Relaxed structures: Zr2S3

A uniaxial stress strained Zr2S3 along [100]. Positive strain is tensile. The atoms and the rest of the lattice relaxed, so that the only stress is the imposed one.

Zr2S3 (C2/m), relaxed in r2SCAN (VASP):
{"group": "C2/m", "cell": {"a": 6.289, "b": 10.894, "c": 6.343, "beta": 109.3}, "sites": [["S", "4i", 0.2497, 0.5, 0.2467], ["S", "8j", 0.2489, 0.3318, 0.7395], ["Zr", "2a", 0, 0, 0], ["Zr", "2d", 0, 0.5, 0.5], ["Zr", "4g", 0, 0.3247, 0]]}

Zr2S3 (C2/m), relaxed in PBEsol (VASP):
{"group": "C2/m", "cell": {"a": 6.183, "b": 10.724, "c": 6.279, "beta": 109.25}, "sites": [["S", "4i", 0.2431, 0, 0.7464], ["S", "8j", 0.2498, 0.3297, 0.736], ["Zr", "2a", 0, 0, 0], ["Zr", "2d", 0, 0.5, 0.5], ["Zr", "4g", 0, 0.3278, 0]]}

Zr2S3 (C2/m), -0.75% uniaxial strain along [100], relaxed in r2SCAN (VASP):
{"group": "C2/m", "cell": {"a": 6.241, "b": 10.91, "c": 6.359, "beta": 109.3}, "sites": [["S", "4i", 0.2497, 0, 0.7529], ["S", "8j", 0.2493, 0.3317, 0.7393], ["Zr", "2a", 0, 0, 0], ["Zr", "2d", 0, 0.5, 0.5], ["Zr", "4g", 0, 0.3249, 0]]}

Zr2S3 (C2/m), -0.75% uniaxial strain along [100], relaxed in PBEsol (VASP):
{"group": "C2/m", "cell": {"a": 6.136, "b": 10.739, "c": 6.296, "beta": 109.26}, "sites": [["S", "4i", 0.2425, 0, 0.746], ["S", "8j", 0.2499, 0.1703, 0.2642], ["Zr", "2a", 0, 0, 0], ["Zr", "2d", 0, 0.5, 0.5], ["Zr", "4g", 0, 0.328, 0]]}

Zr2S3 (C2/m), -1.5% uniaxial strain along [100], relaxed in r2SCAN (VASP):
{"group": "C2/m", "cell": {"a": 6.194, "b": 10.926, "c": 6.376, "beta": 109.29}, "sites": [["S", "4i", 0.2491, 0, 0.7526], ["S", "8j", 0.2496, 0.3317, 0.7391], ["Zr", "2a", 0, 0, 0], ["Zr", "2d", 0, 0.5, 0.5], ["Zr", "4g", 0, 0.3251, 0]]}

Zr2S3 (C2/m), -1.5% uniaxial strain along [100], relaxed in PBEsol (VASP):
{"group": "C2/m", "cell": {"a": 6.09, "b": 10.755, "c": 6.313, "beta": 109.27}, "sites": [["S", "4i", 0.2419, 0, 0.7456], ["S", "8j", 0.2496, 0.1704, 0.2643], ["Zr", "2a", 0, 0, 0], ["Zr", "2d", 0, 0.5, 0.5], ["Zr", "4g", 0, 0.3282, 0]]}

Zr2S3 (C2/m), -2.25% uniaxial strain along [100], relaxed in r2SCAN (VASP):
{"group": "C2/m", "cell": {"a": 6.147, "b": 10.943, "c": 6.392, "beta": 109.3}, "sites": [["S", "4i", 0.2486, 0, 0.7522], ["S", "8j", 0.25, 0.3317, 0.7389], ["Zr", "2a", 0, 0, 0], ["Zr", "2d", 0, 0.5, 0.5], ["Zr", "4g", 0, 0.3253, 0]]}

Zr2S3 (C2/m), -2.25% uniaxial strain along [100], relaxed in PBEsol (VASP):
{"group": "C2/m", "cell": {"a": 6.044, "b": 10.772, "c": 6.331, "beta": 109.3}, "sites": [["S", "4i", 0.2413, 0, 0.7452], ["S", "8j", 0.2493, 0.1704, 0.2644], ["Zr", "2a", 0, 0, 0], ["Zr", "2d", 0, 0.5, 0.5], ["Zr", "4g", 0, 0.3284, 0]]}

Zr2S3 (C2/m), -2.25% uniaxial strain along [100], other dimensions held, relaxed in r2SCAN (VASP):
{"group": "C2/m", "cell": {"a": 6.147, "b": 10.894, "c": 6.328, "beta": 108.9}, "sites": [["S", "4i", 0.2482, 0, 0.7514], ["S", "8j", 0.2488, 0.1687, 0.2628], ["Zr", "2a", 0, 0, 0], ["Zr", "2d", 0, 0.5, 0.5], ["Zr", "4g", 0, 0.3255, 0]]}

Zr2S3 (C2/m), -2.25% uniaxial strain along [100], other dimensions held, relaxed in PBEsol (VASP):
{"group": "C2/m", "cell": {"a": 6.044, "b": 10.724, "c": 6.264, "beta": 108.85}, "sites": [["S", "4i", 0.2408, 0, 0.7442], ["S", "8j", 0.2479, 0.1708, 0.2662], ["Zr", "2a", 0, 0, 0], ["Zr", "2d", 0, 0.5, 0.5], ["Zr", "4g", 0, 0.3287, 0]]}
